Relaxed structures from a DFT study of a vacancy of O at the 180° domain wall on (010) in polar orthorhombic (Pca21) ZrO2

They can include metastable forms and reference structures, such as a clean host or a free molecule. Learned potentials proposed many of the starting structures, and made any amorphous part.

The defect with the wall at one place (O111Zr56), relaxed in r2SCAN+rVV10:
167
Lattice="5.0826 5.2714 0 -5.0826 5.2714 0 0.0007 0.0002 35.3542" pbc="T T T"
O -1.229 1.377 0.219
O -3.771 6.533 0.219
O 1.312 6.533 0.219
O -1.229 6.648 0.219
Zr 0.07 2.813 1.164
Zr -2.471 5.098 1.164
Zr 2.611 5.098 1.164
Zr 0.07 8.084 1.164
O -3.122 3.312 2.134
O 1.961 3.312 2.134
O -0.581 4.6 2.134
O -0.58 9.872 2.133
O -0.57 1.963 2.901
O -3.111 5.949 2.901
O 1.972 5.95 2.901
O -0.57 7.235 2.901
Zr 0.092 0.171 3.87
Zr 0.092 5.443 3.87
Zr -2.449 7.742 3.871
Zr 2.634 7.742 3.871
O -1.176 3.872 4.847
O -3.717 4.043 4.846
O 1.365 4.043 4.845
O -1.176 9.143 4.844
O -1.177 1.234 5.245
O -1.177 6.505 5.246
O -3.719 6.681 5.246
O 1.364 6.682 5.245
Zr 0.087 2.804 6.223
Zr -2.455 5.111 6.223
Zr 2.628 5.112 6.223
Zr 0.086 8.076 6.223
O -3.149 3.336 7.216
O 1.938 3.334 7.211
O -0.607 4.581 7.217
O -0.604 9.856 7.211
O -0.603 1.949 7.935
O -3.146 5.969 7.937
O 1.933 5.973 7.933
O -0.607 7.219 7.935
Zr 0.088 0.165 8.927
Zr 0.085 5.444 8.927
Zr -2.458 7.748 8.927
Zr 2.629 7.749 8.928
O -1.183 3.873 9.917
O -3.717 4.05 9.919
O 1.359 4.051 9.898
O -1.181 9.136 9.897
O -1.178 1.232 10.287
O -1.18 6.503 10.304
O -3.72 6.682 10.308
O 1.366 6.689 10.305
Zr 0.086 2.809 11.277
Zr -2.457 5.119 11.29
Zr 2.631 5.112 11.279
Zr 0.079 8.076 11.286
O -0.595 9.861 12.244
O -3.156 3.348 12.3
O 1.933 3.333 12.251
O -0.61 4.58 12.284
O -0.627 1.938 12.973
O -3.131 5.978 13.028
O 1.951 5.959 13.006
O -0.574 7.211 13
Zr 0.11 0.165 13.974
Zr 0.079 5.449 13.986
Zr 2.646 7.747 13.974
Zr -2.478 7.768 13.988
O -1.16 3.848 14.964
O 1.373 4.032 14.962
O -3.706 4.1 15.006
O -1.16 9.141 14.966
O -1.082 1.221 15.386
O -1.233 6.51 15.359
O 1.381 6.688 15.361
Zr 0.118 2.773 16.322
Zr 2.651 5.095 16.336
Zr 0.09 8.08 16.341
Zr -2.411 5.075 16.363
O -3.134 3.308 17.344
O 1.989 3.29 17.291
O -0.543 4.578 17.316
O -0.602 9.831 17.346
O -3.167 5.98 18.011
O -0.585 7.198 18.05
O -0.585 1.942 18.06
O 1.972 5.94 18.058
Zr 0.096 0.165 19.045
Zr 0.113 5.427 19.044
Zr -2.432 7.738 19.036
Zr 2.649 7.73 19.046
O -1.159 3.861 20.015
O -3.701 4.04 20.016
O 1.386 4.028 20.009
O -1.16 9.13 20.022
O -1.159 1.226 20.429
O -1.162 6.498 20.412
O -3.697 6.668 20.41
O 1.381 6.664 20.42
Zr 0.109 2.796 21.392
Zr -2.433 5.098 21.392
Zr 2.649 5.093 21.396
Zr 0.109 8.07 21.393
O -3.096 3.305 22.36
O 1.984 3.304 22.361
O -0.552 4.59 22.358
O -0.557 9.86 22.364
O -0.567 1.958 23.13
O -3.111 5.94 23.127
O 1.974 5.939 23.13
O -0.57 7.227 23.126
Zr 0.08 0.171 24.101
Zr 0.08 5.442 24.099
Zr -2.461 7.726 24.101
Zr 2.622 7.727 24.1
O 1.321 3.891 25.043
O -1.22 4.008 25.042
O 3.862 4.007 25.043
O 1.321 9.163 25.043
O -1.193 1.255 25.485
O -1.192 6.527 25.483
O -3.734 6.644 25.484
O 1.348 6.644 25.483
Zr 0.048 2.808 26.428
Zr -2.493 5.092 26.428
Zr 2.589 5.092 26.428
Zr 0.048 8.079 26.428
O -1.847 3.304 27.396
O -4.389 4.597 27.396
O 0.693 4.597 27.395
O -1.848 8.576 27.396
O 0.683 1.959 28.167
O -1.858 5.943 28.167
O 3.224 5.943 28.168
O 0.683 7.23 28.167
Zr 0.023 0.167 29.135
Zr 0.023 5.439 29.135
Zr -2.518 7.736 29.136
Zr 2.565 7.735 29.136
O 1.291 3.872 30.102
O -1.251 4.032 30.101
O 3.832 4.032 30.102
O 1.291 9.143 30.101
O -1.25 1.396 30.514
O -3.792 6.508 30.514
O 1.291 6.508 30.514
O -1.25 6.667 30.514
Zr 0.022 2.805 31.482
Zr -2.519 5.101 31.482
Zr 2.563 5.101 31.482
Zr 0.022 8.076 31.482
O -1.862 3.309 32.448
O -4.403 4.597 32.448
O 0.679 4.597 32.448
O -1.862 8.58 32.448
O 0.689 1.964 33.22
O -1.852 5.944 33.22
O 3.23 5.943 33.22
O 0.689 7.235 33.22
Zr 0.041 0.176 34.189
Zr 0.041 5.448 34.189
Zr -2.5 7.732 34.19
Zr 2.583 7.732 34.19
O -1.201 3.896 35.133
O -3.742 4.013 35.132
O 1.341 4.013 35.132
O -1.201 9.168 35.132
